Relaxed point defects in CaPtMoO6 (P312)

Each is one defect in a periodic cell, named by the atoms that it adds and removes. Nearby atoms may have rearranged, and its site needn't be the most stable one. Unless it was free, the lattice is the bulk crystal's, which may come from another functional.

One interstitial Co atom (Ca8CoMo8O48Pt8, charge +3, atomic moments summing to 3.9 μB), loosely relaxed in r2SCAN+rVV10:
73
Lattice="0 0 9.7903 5.2019 9.0099 0 -5.2019 9.0099 0" pbc="T T T"
Ca 2.582 13.482 0.03
O -3.379 9.042 1.288
O 1.692 11.721 1.289
O -0.871 16.352 1.259
O -0.678 4.548 1.39
O 1.635 6.128 1.356
O -0.915 7.364 1.383
O 1.918 9.02 1.434
O -1.053 10.631 1.383
O 4.201 10.648 1.415
O -0.628 13.616 1.351
O -3.411 11.895 1.525
O 1.649 15.072 1.522
Mo 0.02 6.022 2.346
Mo -2.643 10.346 2.341
Pt 2.654 7.478 2.445
Mo 2.619 10.511 2.447
Pt 0.024 12.02 2.353
Mo -0.082 15.117 2.386
Pt 0.034 3.009 2.478
Pt -2.597 7.522 2.467
O 0.609 4.602 3.519
O -1.535 6.244 3.512
O 0.985 7.285 3.477
O 3.292 9.053 3.501
O -4.137 10.642 3.505
O 3.503 11.824 3.49
O 0.724 13.469 3.547
O 0.884 16.353 3.48
O -1.902 9.125 3.568
O 0.953 10.684 3.56
O -1.521 11.914 3.639
O -1.538 15.091 3.577
Ca -2.431 4.593 4.848
Ca 0 0.031 4.902
Ca 2.406 4.585 4.915
Ca 0.009 8.821 4.903
Co -0.085 12.139 4.89
O -0.946 10.678 6.239
O 4.161 10.695 6.243
O 1.554 11.88 6.152
O -0.707 13.449 6.194
O 1.552 15.102 6.212
O -0.623 4.572 6.274
O 1.524 6.192 6.267
O -0.975 7.266 6.306
O -3.292 9.051 6.303
O 1.907 9.087 6.252
O -3.477 11.809 6.287
O -0.872 16.324 6.289
Pt 0.003 3.005 7.32
Pt -2.628 7.476 7.345
Pt 2.608 7.491 7.292
Mo 2.582 10.504 7.319
Mo -0.014 5.995 7.436
Mo -2.623 10.501 7.364
Pt -0.021 12.019 7.434
Mo 0.107 15.14 7.424
O -1.873 9.022 8.343
O 3.283 9.092 8.339
O 3.472 11.885 8.304
O -1.615 15.059 8.264
O 0.688 4.543 8.43
O -1.632 6.111 8.428
O 0.924 7.344 8.381
O -4.181 10.645 8.408
O 1.052 10.672 8.445
O 0.655 13.619 8.415
O -1.687 11.742 8.496
O 0.879 16.394 8.523
Ca 5.101 9.122 9.748
Ca 0.037 9.031 9.774
Ca -2.565 13.493 9.773

One interstitial Co atom (Ca8CoMo8O48Pt8, charge +1), loosely relaxed in r2SCAN+rVV10:
73
Lattice="0 0 9.7903 5.2019 9.0099 0 -5.2019 9.0099 0" pbc="T T T"
Ca 5.1 8.915 0.027
Ca -2.432 13.542 0.036
Ca 0.044 9.093 0.274
O -3.525 11.872 1.336
O -0.73 4.549 1.385
O 1.651 6.096 1.416
O -0.864 7.308 1.379
O 2.007 9.025 1.4
O -3.303 9.083 1.373
O -1.056 10.686 1.421
O 4.204 10.655 1.352
O 1.674 11.741 1.359
O -0.621 13.525 1.402
O 1.657 15.108 1.362
O -0.85 16.248 1.38
Pt -0.007 3.009 2.444
Mo 0.034 5.966 2.411
Pt -2.562 7.513 2.413
Pt 2.677 7.462 2.447
Mo -2.698 10.568 2.444
Mo 0.094 14.961 2.449
Mo 2.658 10.502 2.479
Pt 0.016 11.972 2.48
O 0.679 4.549 3.536
O -1.53 6.195 3.532
O 0.987 7.266 3.491
O 3.356 9.035 3.472
O -1.979 9.085 3.469
O 1.047 10.608 3.512
O -1.712 11.83 3.52
O 3.5 11.874 3.503
O 0.753 13.532 3.53
O -1.494 15.134 3.514
O 0.978 16.299 3.494
O -4.238 10.64 3.557
Ca -0.051 8.934 4.619
Ca -2.57 4.578 4.91
Ca 2.63 4.634 4.864
Ca 0.064 17.867 4.857
O 3.726 10.294 5.78
O -3.397 11.889 6.147
O -0.646 4.474 6.345
O 4.203 7.283 6.255
O 1.548 9.015 6.346
O -3.298 9.118 6.33
O 1.668 11.884 6.326
O -0.705 13.573 6.298
O 1.564 15.207 6.275
O 1.524 6.092 6.401
O -0.816 7.558 6.413
O -0.896 10.44 6.356
Mo 2.777 10.605 7.171
Pt 0.161 2.908 7.344
Pt -2.584 7.543 7.35
Pt 2.519 7.555 7.34
Co -0.039 9.034 7.342
Mo -2.787 10.619 7.346
Pt -0.025 11.976 7.333
Mo -0.037 15.038 7.339
Mo 0.009 5.808 7.509
O -1.6 2.829 8.337
O 0.771 7.667 8.335
O -1.687 9.067 8.329
O 3.291 9.15 8.276
O 0.85 10.443 8.271
O -1.652 6.127 8.357
O 3.599 6.237 8.424
O -1.741 11.811 8.358
O 0.616 13.566 8.405
O 0.897 16.347 8.385
O -4.192 10.514 8.545
O 0.756 5.138 8.896
Ca 2.55 13.452 9.772

One interstitial Co atom (Ca8CoMo8O48Pt8, charge +2, atomic moments summing to 1 μB), loosely relaxed in r2SCAN+rVV10:
73
Lattice="0 0 9.7903 5.2019 9.0099 0 -5.2019 9.0099 0" pbc="T T T"
Ca 5.099 8.916 0.034
Ca -2.421 13.54 0.043
Ca 0.049 9.093 0.313
O 4.2 10.664 1.345
O 1.661 11.722 1.346
O -3.535 11.875 1.332
O -0.739 4.553 1.391
O 1.656 6.091 1.424
O -0.859 7.31 1.393
O 2.024 9.014 1.395
O -3.302 9.082 1.375
O -1.065 10.692 1.419
O -0.611 13.523 1.401
O 1.668 15.111 1.374
O -0.847 16.242 1.376
Pt -0.012 3.011 2.443
Mo 0.038 5.959 2.411
Pt -2.558 7.515 2.419
Pt 2.683 7.458 2.447
Mo -2.708 10.573 2.443
Mo 0.093 14.962 2.449
Mo 2.665 10.5 2.481
Pt 0.016 11.968 2.475
O 0.668 4.546 3.544
O -1.52 6.215 3.546
O 1.005 7.256 3.498
O 3.36 9.033 3.468
O -1.991 9.091 3.471
O 1.047 10.603 3.5
O -1.713 11.831 3.516
O 3.493 11.879 3.497
O 0.752 13.52 3.522
O -1.486 15.136 3.519
O 0.985 16.292 3.495
O -4.246 10.644 3.557
Ca -0.053 8.93 4.577
Ca -2.574 4.583 4.902
Ca 2.63 4.636 4.857
Ca 0.07 17.859 4.851
O 3.725 10.29 5.775
O -3.4 11.891 6.142
O -0.645 4.474 6.35
O 4.194 7.275 6.259
O 1.532 9.001 6.34
O -3.296 9.119 6.334
O -0.891 10.431 6.349
O 1.664 11.876 6.331
O -0.693 13.564 6.296
O 1.566 15.22 6.276
O 1.52 6.096 6.412
O -0.815 7.588 6.421
Mo 2.791 10.611 7.165
Pt 0.165 2.909 7.343
Pt 2.518 7.555 7.339
Co -0.039 9.032 7.339
Mo -2.8 10.627 7.342
Pt -0.032 11.979 7.33
Mo -0.031 15.038 7.338
Pt -2.586 7.552 7.352
Mo 0.011 5.792 7.521
O -1.598 2.83 8.332
O 0.773 7.682 8.341
O -1.674 9.071 8.333
O 3.283 9.151 8.27
O 0.822 10.427 8.26
O -1.648 6.136 8.353
O 3.599 6.253 8.421
O -1.743 11.811 8.35
O 0.604 13.561 8.403
O 0.914 16.338 8.391
O -4.194 10.514 8.544
O 0.758 5.142 8.908
Ca 2.541 13.454 9.779

One interstitial Co atom (Ca8CoMo8O48Pt8, charge +4, atomic moments summing to 1 μB), loosely relaxed in r2SCAN+rVV10:
73
Lattice="0 0 9.7903 5.2019 9.0099 0 -5.2019 9.0099 0" pbc="T T T"
Ca 2.604 4.518 0.007
O -0.899 1.596 1.26
O -3.347 9.025 1.304
O -1.098 10.655 1.334
O -0.632 13.636 1.349
O -0.92 16.385 1.319
O -0.677 4.536 1.388
O 1.615 6.168 1.401
O -0.941 7.331 1.386
O 1.745 11.75 1.359
O 1.8 9.12 1.567
O -3.417 11.919 1.558
O 1.62 15.03 1.565
Mo 2.825 10.577 2.32
Pt 0.003 12.005 2.338
Mo -0.005 6.014 2.372
Mo -2.637 10.341 2.362
Mo -0.13 15.121 2.379
Pt 0.034 3.003 2.48
Pt -2.615 7.485 2.49
Pt 2.589 7.544 2.493
O 0.604 4.56 3.522
O -1.554 6.203 3.529
O 0.941 7.267 3.522
O 3.305 9.133 3.484
O -4.157 10.616 3.494
O 0.872 16.308 3.505
O -1.905 9.106 3.556
O 3.469 11.824 3.552
O -1.503 11.94 3.63
O -1.566 15.133 3.57
O 0.777 10.777 3.678
O 0.674 13.329 3.659
Ca 0 -0.001 4.899
Ca -2.472 4.587 4.9
Ca 2.475 4.577 4.88
Ca 0.005 8.847 4.889
Co 0.006 11.978 4.892
O -0.781 10.784 6.103
O -0.66 13.351 6.129
O 1.906 9.104 6.229
O -3.469 11.82 6.218
O 1.525 11.923 6.16
O 1.581 15.14 6.231
O -0.611 4.56 6.266
O 1.557 6.189 6.256
O -0.921 7.269 6.26
O -3.289 9.132 6.294
O 4.164 10.639 6.277
O -0.884 16.29 6.264
Pt -0.017 3.009 7.305
Pt -2.569 7.547 7.289
Pt 2.617 7.482 7.288
Mo 0.008 6.013 7.413
Mo 2.622 10.387 7.39
Pt 0.005 12.007 7.442
Mo 0.105 15.086 7.382
Mo -2.806 10.581 7.451
O -1.797 9.13 8.221
O 3.436 11.926 8.234
O -1.621 15.047 8.24
O 0.684 4.539 8.403
O -1.61 6.168 8.385
O 0.942 7.333 8.399
O 3.321 9.049 8.435
O -1.738 11.77 8.419
O 0.921 16.367 8.417
O 0.923 1.608 8.516
O 1.094 10.663 8.461
O 0.626 13.628 8.456
Ca -2.605 4.524 9.781
Ca 0.007 9.018 9.784
Ca -0.009 17.954 9.752
